Relaxed structures: P-3m1 Ho2O2Se(0001) on R-3m Bi2Se3(0001)

9 cells of Ho2O2Se(0001) on 7 of Bi2Se3(0001), with [1-210] along [41-50]; the film is strained by −3.5% and −3.5% in the plane and +2.7% along its normal. The learned potential PET-MAD placed the film on the substrate, for up to three pairs of terminations. DFT then relaxed up to 6 Å on each side of the interface, with the rest of the substrate held and the rest of the film rigid, and the same atoms of each slab alone.

The interface (42 Bi, 54 Ho, 54 O and 90 Se atoms), relaxed in r2SCAN+rVV10:
240
Lattice="-2.0738 10.7757 0 -8.2951 -7.1838 0 0 0 64" pbc="T T F"
Se -8.287 -7.177 7.775
Se -6.213 -3.585 7.775
Se -8.287 0.007 7.775
Se -4.139 0.007 7.775
Se -6.213 3.599 7.775
Se -2.066 3.599 7.775
Se -4.139 7.191 7.775
Bi -8.289 -2.388 9.314
Bi -4.141 -2.388 9.314
Bi -6.215 1.204 9.314
Bi -2.067 1.204 9.314
Bi -8.289 4.795 9.314
Bi -4.141 4.795 9.314
Bi -2.067 8.387 9.314
Se -8.29 -4.786 11.25
Se -6.216 -1.194 11.25
Se -2.069 -1.194 11.25
Se -8.29 2.398 11.25
Se -4.143 2.398 11.25
Se -6.216 5.99 11.25
Se -2.069 5.99 11.25
Bi -6.221 -3.592 13.169
Bi -8.295 0 13.169
Bi -4.148 0 13.169
Bi 0 0 13.169
Bi -6.221 3.592 13.169
Bi -2.074 3.592 13.169
Bi -4.148 7.184 13.169
Se -8.295 -2.395 14.728
Se -4.148 -2.395 14.728
Se -6.221 1.197 14.728
Se -2.074 1.197 14.728
Se -8.295 4.789 14.728
Se -4.148 4.789 14.728
Se -2.074 8.381 14.728
Se -8.295 -4.789 17.475
Se -6.221 -1.197 17.475
Se -2.074 -1.197 17.475
Se -8.295 2.395 17.475
Se -4.148 2.395 17.475
Se -6.221 5.986 17.475
Se -2.074 5.986 17.475
Bi -6.221 -3.592 19.034
Bi -8.295 0 19.034
Bi -4.148 0 19.034
Bi 0 0 19.034
Bi -6.221 3.592 19.034
Bi -2.074 3.592 19.034
Bi -4.148 7.184 19.034
Se -8.295 -2.395 20.969
Se -4.148 -2.395 20.969
Se -6.221 1.197 20.969
Se -2.074 1.197 20.969
Se -8.295 4.789 20.969
Se -4.148 4.789 20.969
Se -2.074 8.381 20.969
Bi -8.295 -4.789 22.904
Bi -6.221 -1.197 22.904
Bi -2.074 -1.197 22.904
Bi -8.295 2.395 22.904
Bi -4.148 2.395 22.904
Bi -6.221 5.986 22.904
Bi -2.074 5.986 22.904
Se -6.221 -3.592 24.463
Se -8.295 0 24.463
Se -4.148 0 24.463
Se 0 0 24.463
Se -6.221 3.592 24.463
Se -2.074 3.592 24.463
Se -4.148 7.184 24.463
Se -8.295 -2.395 27.21
Se -4.148 -2.395 27.21
Se -6.221 1.197 27.21
Se -2.074 1.197 27.21
Se -8.295 4.789 27.21
Se -4.148 4.789 27.21
Se -2.074 8.381 27.21
Bi -8.295 -4.789 28.769
Bi -6.221 -1.197 28.769
Bi -2.074 -1.197 28.769
Bi -8.295 2.395 28.769
Bi -4.148 2.395 28.769
Bi -6.221 5.986 28.769
Bi -2.074 5.986 28.769
Se -6.228 -3.591 30.72
Se -8.299 0.002 30.712
Se -4.155 -0.011 30.684
Se -10.357 3.593 30.677
Se -6.216 3.581 30.715
Se -2.079 3.599 30.662
Se -4.146 7.191 30.726
Bi -8.304 -2.391 32.637
Bi -4.147 -2.39 32.602
Bi -2.074 1.199 32.614
Bi -8.3 4.783 32.611
Bi -4.143 4.784 32.606
Bi -2.066 8.385 32.645
Bi -6.223 1.191 32.651
Se -6.208 5.976 34.129
Se -8.309 -4.809 34.176
Se -6.265 -1.228 34.186
Se -2.083 -1.159 34.17
Se -8.262 2.388 34.197
Se -4.122 2.378 34.182
Se -2.084 6.025 34.187
O -7.75 -3.43 37.036
O -4.947 -1.051 37.043
O -8.446 0.134 37.001
O -2.22 1.335 37.018
O -5.703 2.541 37.029
O -9.161 3.76 37.028
O -2.941 4.892 37.04
O -3.598 8.49 37.047
O -6.385 6.134 37.099
Ho -7.046 -1.441 37.61
Ho -0.85 -0.266 37.631
Ho -4.295 0.953 37.628
Ho -7.777 2.14 37.598
Ho -1.531 3.326 37.638
Ho -2.218 6.897 37.616
Ho -6.389 -5.037 37.671
Ho -3.595 -2.653 37.685
Ho -5.005 4.521 37.673
Se -8.457 -5.453 39.641
Se -5.689 -3.044 39.65
Se -9.132 -1.858 39.63
Se -2.915 -0.65 39.643
Se -6.378 0.545 39.626
Se -9.831 1.728 39.627
Se -3.607 2.927 39.641
Se -7.078 4.12 39.645
Se -4.29 6.518 39.651
Ho -7.758 -3.454 41.639
Ho -4.994 -1.059 41.638
Ho -8.449 0.137 41.634
Ho -2.228 1.335 41.643
Ho -5.685 2.531 41.638
Ho -9.141 3.727 41.638
Ho -2.917 4.927 41.639
Ho -6.375 6.123 41.637
Ho -3.61 8.518 41.638
O -6.375 -5.051 42.24
O -3.61 -2.656 42.24
O -7.066 -1.459 42.24
O -0.845 -0.262 42.24
O -4.301 0.935 42.24
O -7.758 2.133 42.24
O -1.536 3.33 42.24
O -4.993 4.527 42.24
O -2.228 6.922 42.24
O -7.758 -3.455 43.944
O -4.993 -1.061 43.944
O -8.449 0.137 43.944
O -2.228 1.334 43.944
O -5.684 2.531 43.944
O -9.141 3.729 43.944
O -2.919 4.926 43.944
O -6.376 6.123 43.944
O -3.611 8.518 43.944
Ho -6.376 -5.051 44.546
Ho -3.611 -2.656 44.546
Ho -7.067 -1.459 44.546
Ho -0.846 -0.262 44.546
Ho -4.302 0.936 44.546
Ho -7.758 2.133 44.546
Ho -1.537 3.33 44.546
Ho -4.993 4.528 44.546
Ho -2.228 6.922 44.546
Se -8.448 -5.449 46.555
Se -5.683 -3.055 46.555
Se -9.14 -1.857 46.555
Se -2.918 -0.66 46.555
Se -6.375 0.537 46.555
Se -9.831 1.735 46.555
Se -3.61 2.932 46.555
Se -7.066 4.129 46.555
Se -4.301 6.524 46.555
Ho -7.758 -3.454 48.564
Ho -4.993 -1.06 48.564
Ho -8.449 0.138 48.564
Ho -2.228 1.335 48.564
Ho -5.684 2.532 48.564
Ho -9.14 3.729 48.564
Ho -2.919 4.927 48.564
Ho -6.375 6.124 48.564
Ho -3.61 8.519 48.564
O -6.375 -5.051 49.166
O -3.61 -2.656 49.166
O -7.066 -1.459 49.166
O -0.845 -0.262 49.166
O -4.301 0.935 49.166
O -7.758 2.133 49.166
O -1.536 3.33 49.166
O -4.993 4.527 49.166
O -2.228 6.922 49.166
O -7.758 -3.455 50.87
O -4.993 -1.061 50.87
O -8.449 0.137 50.87
O -2.228 1.334 50.87
O -5.684 2.531 50.87
O -9.141 3.729 50.87
O -2.919 4.926 50.87
O -6.376 6.123 50.87
O -3.611 8.518 50.87
Ho -6.376 -5.053 51.494
Ho -3.611 -2.659 51.494
Ho -7.068 -1.461 51.494
Ho -0.846 -0.264 51.494
Ho -4.303 0.933 51.494
Ho -7.759 2.131 51.494
Ho -1.538 3.328 51.494
Ho -4.994 4.525 51.494
Ho -2.229 6.92 51.494
Se -8.45 -5.448 53.525
Se -5.685 -3.053 53.525
Se -9.142 -1.856 53.525
Se -2.92 -0.659 53.525
Se -6.377 0.539 53.525
Se -9.833 1.736 53.525
Se -3.612 2.933 53.525
Se -7.068 4.13 53.525
Se -4.303 6.525 53.525
Ho -7.759 -3.456 55.558
Ho -4.994 -1.061 55.558
Ho -8.45 0.136 55.558
Ho -2.229 1.333 55.558
Ho -5.685 2.531 55.558
Ho -9.141 3.728 55.558
Ho -2.92 4.925 55.558
Ho -6.376 6.123 55.558
Ho -3.611 8.517 55.558
O -6.376 -5.051 56.192
O -3.611 -2.657 56.192
O -7.067 -1.459 56.192
O -0.846 -0.262 56.192
O -4.302 0.935 56.192
O -7.758 2.133 56.192
O -1.537 3.33 56.192
O -4.993 4.527 56.192
O -2.228 6.922 56.192

The strained slab of P-3m1 Ho2O2Se(0001) alone (54 Ho, 54 O and 27 Se atoms), relaxed in r2SCAN+rVV10:
135
Lattice="-2.0738 10.7757 0 -8.2951 -7.1838 0 0 0 33.6" pbc="T T F"
O -7.758 -3.454 7.261
O -4.993 -1.06 7.261
O -8.45 0.138 7.261
O -2.228 1.335 7.261
O -5.685 2.532 7.261
O -9.141 3.729 7.261
O -2.92 4.927 7.261
O -6.376 6.124 7.261
O -3.611 8.518 7.261
Ho -6.376 -5.051 7.887
Ho -3.611 -2.656 7.887
Ho -7.067 -1.459 7.887
Ho -0.846 -0.262 7.887
Ho -4.302 0.936 7.887
Ho -7.758 2.133 7.887
Ho -1.537 3.33 7.887
Ho -4.994 4.528 7.887
Ho -2.228 6.922 7.887
Se -8.45 -5.45 9.883
Se -5.684 -3.055 9.883
Se -9.141 -1.858 9.883
Se -2.919 -0.661 9.883
Se -6.376 0.537 9.883
Se -9.832 1.734 9.883
Se -3.611 2.931 9.883
Se -7.067 4.128 9.883
Se -4.302 6.523 9.883
Ho -7.758 -3.454 11.884
Ho -4.993 -1.06 11.884
Ho -8.449 0.138 11.884
Ho -2.228 1.335 11.884
Ho -5.684 2.532 11.884
Ho -9.141 3.73 11.884
Ho -2.919 4.927 11.884
Ho -6.376 6.124 11.884
Ho -3.611 8.519 11.884
O -6.376 -5.051 12.485
O -3.611 -2.656 12.485
O -7.067 -1.459 12.485
O -0.846 -0.262 12.485
O -4.302 0.936 12.485
O -7.758 2.133 12.485
O -1.537 3.33 12.485
O -4.993 4.528 12.485
O -2.228 6.922 12.485
O -7.758 -3.455 14.189
O -4.993 -1.06 14.189
O -8.45 0.137 14.189
O -2.228 1.334 14.189
O -5.685 2.532 14.189
O -9.141 3.729 14.189
O -2.92 4.926 14.189
O -6.376 6.124 14.189
O -3.611 8.518 14.189
Ho -6.376 -5.05 14.791
Ho -3.611 -2.656 14.791
Ho -7.067 -1.458 14.791
Ho -0.846 -0.261 14.791
Ho -4.302 0.936 14.791
Ho -7.758 2.133 14.791
Ho -1.537 3.331 14.791
Ho -4.993 4.528 14.791
Ho -2.228 6.923 14.791
Se -8.449 -5.449 16.8
Se -5.684 -3.054 16.8
Se -9.14 -1.857 16.8
Se -2.919 -0.66 16.8
Se -6.375 0.538 16.8
Se -9.831 1.735 16.8
Se -3.61 2.932 16.8
Se -7.066 4.13 16.8
Se -4.301 6.524 16.8
Ho -7.758 -3.454 18.809
Ho -4.993 -1.059 18.809
Ho -8.449 0.138 18.809
Ho -2.228 1.335 18.809
Ho -5.684 2.533 18.809
Ho -9.141 3.73 18.809
Ho -2.919 4.927 18.809
Ho -6.376 6.125 18.809
Ho -3.611 8.519 18.809
O -6.376 -5.051 19.411
O -3.611 -2.656 19.411
O -7.067 -1.459 19.411
O -0.846 -0.262 19.411
O -4.302 0.936 19.411
O -7.758 2.133 19.411
O -1.537 3.33 19.411
O -4.993 4.528 19.411
O -2.228 6.922 19.411
O -7.758 -3.455 21.115
O -4.993 -1.06 21.115
O -8.45 0.137 21.115
O -2.228 1.334 21.115
O -5.685 2.532 21.115
O -9.141 3.729 21.115
O -2.92 4.926 21.115
O -6.376 6.124 21.115
O -3.611 8.518 21.115
Ho -6.377 -5.053 21.739
Ho -3.612 -2.658 21.739
Ho -7.068 -1.461 21.739
Ho -0.847 -0.264 21.739
Ho -4.303 0.934 21.739
Ho -7.759 2.131 21.739
Ho -1.538 3.328 21.739
Ho -4.994 4.526 21.739
Ho -2.229 6.92 21.739
Se -8.451 -5.448 23.77
Se -5.686 -3.053 23.77
Se -9.142 -1.856 23.77
Se -2.921 -0.658 23.77
Se -6.377 0.539 23.77
Se -9.833 1.736 23.77
Se -3.612 2.933 23.77
Se -7.068 4.131 23.77
Se -4.303 6.525 23.77
Ho -7.759 -3.455 25.803
Ho -4.994 -1.061 25.803
Ho -8.45 0.137 25.803
Ho -2.229 1.334 25.803
Ho -5.685 2.531 25.803
Ho -9.142 3.728 25.803
Ho -2.92 4.926 25.803
Ho -6.377 6.123 25.803
Ho -3.612 8.518 25.803
O -6.376 -5.051 26.437
O -3.611 -2.656 26.437
O -7.067 -1.459 26.437
O -0.846 -0.262 26.437
O -4.303 0.936 26.437
O -7.759 2.133 26.437
O -1.537 3.33 26.437
O -4.994 4.528 26.437
O -2.229 6.922 26.437
